Relaxed structures: Pm-3m TiIr3(110) on Im-3m Mo(110)

2 cells of TiIr3(110) on 6 of Mo(110), with [1-10] along [1-1-1]; the film is strained by +0.4% and +0.4% in the plane and −0.1% along its normal. The learned potential PET-MAD placed the film on the substrate, for up to three pairs of terminations. DFT then relaxed up to 6 Å on each side of the interface, with the rest of the substrate held and the rest of the film rigid, and the same atoms of each slab alone.

The interface (30 Ir, 36 Mo and 10 Ti atoms), relaxed in r2SCAN+rVV10:
76
Lattice="-5.4539 0 0 0 -7.713 0 0 0 38.4" pbc="T T F"
Mo -4.546 -6.425 6.682
Mo -1.819 -6.425 6.682
Mo -2.728 -3.854 6.682
Mo -0.001 -3.854 6.682
Mo -3.637 -1.283 6.682
Mo -0.91 -1.283 6.682
Mo -3.636 -5.142 8.802
Mo -0.909 -5.142 8.802
Mo -4.545 -2.571 8.802
Mo -1.818 -2.571 8.802
Mo -2.727 0 8.802
Mo 0 0 8.802
Mo -4.545 -6.428 11.028
Mo -1.818 -6.428 11.028
Mo -2.727 -3.857 11.028
Mo 0 -3.857 11.028
Mo -3.636 -1.286 11.028
Mo -0.909 -1.286 11.028
Mo -2.737 -7.702 13.247
Mo -0.01 -7.702 13.247
Mo -4.536 -2.582 13.248
Mo -1.809 -2.582 13.246
Mo -3.636 -5.14 13.258
Mo -0.909 -5.144 13.257
Mo -3.633 -1.286 15.404
Mo -0.914 -1.287 15.404
Mo -4.531 -6.426 15.506
Mo -1.806 -6.412 15.508
Mo -2.74 -3.874 15.509
Mo -0.016 -3.859 15.507
Mo -4.651 -2.515 17.601
Mo -1.93 -2.549 17.623
Mo -5.351 -0.057 17.598
Mo -2.618 -0.024 17.622
Mo -3.7 -5.144 17.826
Mo -0.847 -5.144 17.828
Ir -3.837 -7.09 19.72
Ir -1.123 -7.044 19.72
Ir -3.425 -3.251 19.72
Ir -0.712 -3.204 19.72
Ir -5.002 -5.148 21.002
Ir -5.001 -1.291 21.029
Ti -2.275 -5.148 21.084
Ti -2.275 -1.29 21.081
Ir -3.618 -7.077 22.401
Ir -0.894 -7.082 22.399
Ir -3.656 -3.213 22.398
Ir -0.931 -3.218 22.401
Ti -5.002 -5.147 23.749
Ir -2.275 -5.147 23.746
Ti -5.002 -1.291 23.749
Ir -2.275 -1.291 23.753
Ir -3.638 -7.075 25.107
Ir -0.912 -7.077 25.109
Ir -3.638 -3.219 25.107
Ir -0.912 -3.22 25.109
Ir -5.003 -5.146 26.465
Ti -2.276 -5.148 26.466
Ir -5.003 -1.29 26.465
Ti -2.276 -1.291 26.466
Ir -3.635 -7.077 27.821
Ir -0.912 -7.077 27.821
Ir -3.635 -3.22 27.821
Ir -0.912 -3.22 27.821
Ti -5.005 -5.146 29.154
Ir -2.272 -5.147 29.181
Ti -5.005 -1.289 29.154
Ir -2.272 -1.29 29.181
Ir -3.637 -7.078 30.576
Ir -0.907 -7.077 30.582
Ir -3.637 -3.222 30.576
Ir -0.907 -3.221 30.582
Ir -5 -5.149 31.745
Ti -2.277 -5.146 31.699
Ir -5 -1.293 31.745
Ti -2.277 -1.29 31.699

The strained slab of Pm-3m TiIr3(110) alone (30 Ir and 10 Ti atoms), relaxed in r2SCAN+rVV10:
40
Lattice="-5.4539 0 0 0 -7.713 0 0 0 25.6" pbc="T T F"
Ir -3.592 -7.077 6.831
Ir -0.968 -7.077 6.832
Ir -3.592 -3.22 6.831
Ir -0.968 -3.22 6.832
Ir -5.007 -5.148 8.087
Ti -2.281 -5.148 8.102
Ir -5.007 -1.292 8.087
Ti -2.28 -1.292 8.102
Ir -3.652 -7.077 9.427
Ir -0.909 -7.077 9.428
Ir -3.652 -3.22 9.427
Ir -0.909 -3.22 9.428
Ti -5.007 -5.148 10.812
Ir -2.28 -5.148 10.799
Ti -5.007 -1.292 10.812
Ir -2.28 -1.292 10.799
Ir -3.643 -7.076 12.133
Ir -0.917 -7.077 12.135
Ir -3.643 -3.22 12.133
Ir -0.917 -3.221 12.135
Ir -5.009 -5.147 13.491
Ti -2.282 -5.149 13.491
Ir -5.009 -1.29 13.491
Ti -2.282 -1.292 13.491
Ir -3.64 -7.077 14.847
Ir -0.917 -7.078 14.847
Ir -3.64 -3.221 14.847
Ir -0.917 -3.221 14.847
Ti -5.01 -5.147 16.18
Ir -2.278 -5.148 16.207
Ti -5.01 -1.29 16.18
Ir -2.278 -1.291 16.207
Ir -3.642 -7.079 17.601
Ir -0.913 -7.078 17.608
Ir -3.642 -3.222 17.601
Ir -0.913 -3.222 17.608
Ti -2.282 -5.147 18.725
Ti -2.282 -1.291 18.725
Ir -5.005 -5.15 18.771
Ir -5.005 -1.294 18.771

The interface (30 Ir, 36 Mo and 10 Ti atoms), relaxed in r2SCAN+rVV10:
76
Lattice="-5.4539 0 0 0 -7.713 0 0 0 38.4" pbc="T T F"
Mo -4.546 -6.425 6.644
Mo -1.819 -6.425 6.644
Mo -2.728 -3.854 6.644
Mo -0.001 -3.854 6.644
Mo -3.637 -1.283 6.644
Mo -0.91 -1.283 6.644
Mo -3.636 -5.142 8.765
Mo -0.909 -5.142 8.765
Mo -4.545 -2.571 8.765
Mo -1.818 -2.571 8.765
Mo -2.727 0 8.765
Mo 0 0 8.765
Mo -4.545 -6.428 10.991
Mo -1.818 -6.428 10.991
Mo -2.727 -3.857 10.991
Mo 0 -3.857 10.991
Mo -3.636 -1.286 10.991
Mo -0.909 -1.286 10.991
Mo -3.63 -5.156 13.213
Mo -0.906 -5.157 13.197
Mo -4.558 -2.564 13.224
Mo -1.826 -2.567 13.214
Mo -5.453 -0.02 13.219
Mo -2.726 -0.017 13.22
Mo -4.538 -6.472 15.405
Mo -1.792 -6.479 15.426
Mo -2.723 -3.875 15.38
Mo -0.004 -3.834 15.383
Mo -3.652 -1.284 15.503
Mo -0.942 -1.284 15.514
Mo -0.807 -5.159 17.494
Mo -3.573 -5.148 17.455
Mo -4.65 -2.671 17.642
Mo -2.007 -2.674 17.698
Mo -5.424 -7.694 17.805
Mo -2.777 -7.673 17.8
Ir -1.559 -5.437 19.745
Ir -1.27 -1.516 19.716
Ti -4.265 -5.456 19.892
Ti -4.022 -1.534 19.93
Ir -2.765 -7.373 21.009
Ir -0.065 -7.306 21.024
Ir -2.764 -3.494 21.007
Ir -0.068 -3.503 20.997
Ir -4.121 -5.415 22.437
Ir -4.165 -1.562 22.446
Ti -1.38 -5.417 22.501
Ti -1.447 -1.57 22.467
Ir -2.764 -3.492 23.748
Ir -0.06 -3.487 23.749
Ir -2.768 -7.346 23.761
Ir -0.057 -7.341 23.764
Ti -4.139 -5.419 25.122
Ir -1.412 -5.417 25.122
Ti -4.139 -1.563 25.122
Ir -1.412 -1.561 25.122
Ir -2.773 -7.347 26.478
Ir -0.047 -7.348 26.48
Ir -2.773 -3.49 26.478
Ir -0.047 -3.491 26.48
Ir -4.136 -5.418 27.822
Ti -1.411 -5.418 27.844
Ir -4.136 -1.562 27.822
Ti -1.411 -1.561 27.844
Ir -2.778 -7.346 29.183
Ir -0.04 -7.349 29.182
Ir -2.778 -3.489 29.183
Ir -0.04 -3.493 29.182
Ti -4.135 -5.414 30.547
Ti -4.135 -1.558 30.547
Ir -1.409 -5.418 30.558
Ir -1.409 -1.561 30.558
Ir -5.453 -7.345 31.782
Ir -2.81 -7.348 31.783
Ir -5.453 -3.489 31.782
Ir -2.81 -3.492 31.783

The strained slab of Pm-3m TiIr3(110) alone (30 Ir and 10 Ti atoms), relaxed in r2SCAN+rVV10:
40
Lattice="-5.4539 0 0 0 -7.713 0 0 0 25.6" pbc="T T F"
Ti -4.121 -5.503 6.878
Ir -1.395 -5.504 6.856
Ti -4.122 -1.647 6.878
Ir -1.395 -1.647 6.856
Ir -2.747 -7.432 7.997
Ir -0.042 -7.432 7.995
Ir -2.747 -3.576 7.997
Ir -0.042 -3.575 7.996
Ir -4.122 -5.504 9.38
Ti -1.396 -5.503 9.443
Ir -4.122 -1.647 9.38
Ti -1.394 -1.646 9.443
Ir -2.756 -7.432 10.75
Ir -0.034 -7.431 10.75
Ir -2.756 -3.575 10.75
Ir -0.034 -3.575 10.75
Ti -4.123 -5.504 12.11
Ir -1.396 -5.503 12.109
Ti -4.123 -1.648 12.11
Ir -1.396 -1.646 12.109
Ir -2.757 -7.432 13.465
Ir -0.031 -7.433 13.467
Ir -2.757 -3.575 13.465
Ir -0.031 -3.577 13.467
Ir -4.12 -5.503 14.809
Ti -1.395 -5.503 14.832
Ir -4.12 -1.647 14.809
Ti -1.395 -1.646 14.832
Ir -2.762 -7.431 16.17
Ir -0.024 -7.435 16.169
Ir -2.762 -3.574 16.17
Ir -0.024 -3.578 16.169
Ti -4.119 -5.499 17.534
Ir -1.393 -5.503 17.545
Ti -4.119 -1.643 17.534
Ir -1.393 -1.646 17.545
Ir -5.437 -7.43 18.769
Ir -2.794 -7.433 18.77
Ir -5.437 -3.574 18.769
Ir -2.794 -3.577 18.77
